Relaxed surfaces of SiSe (Pnma)

Miller indices refer to the conventional cell with roughly a = 10.6 Å, b = 3.6 Å, c = 4.5 Å. A slab's termination, or an adsorbate's site, needn't be the most stable one. Unless it was free, the lattice is the bulk crystal's, which may come from another functional.

A (100) slab (4 Se and 4 Si atoms), relaxed in r2SCAN+rVV10 with the first 4 atoms held:
8
Lattice="3.6397 0 0 0 4.4631 0 0 0 22.3089" pbc="T T F"
Si 0.91 0.475 9.816
Se 2.73 2.103 10.088
Se 0.91 4.334 12.221
Si 2.73 2.706 12.493
Se 0.91 2.507 7.014
Si 2.73 3.651 8.054
Si 0.91 1.419 14.255
Se 2.73 0.275 15.295

A (100) slab (8 Se and 8 Si atoms), relaxed in r2SCAN+rVV10 with the first 8 atoms held:
16
Lattice="3.6397 0 0 0 4.4631 0 0 0 32.3915" pbc="T T F"
Si 0.91 0.475 12.221
Se 2.73 2.103 12.493
Se 0.91 4.334 14.627
Si 2.73 2.706 14.899
Si 0.91 1.757 17.493
Se 2.73 0.129 17.765
Se 0.91 2.361 19.898
Si 2.73 3.988 20.17
Si 0.91 1.888 6.974
Se 2.73 0.252 7.194
Se 0.91 2.466 9.359
Si 2.73 4.105 9.608
Si 0.91 0.358 22.783
Se 2.73 1.997 23.033
Se 0.91 4.211 25.197
Si 2.73 2.575 25.418
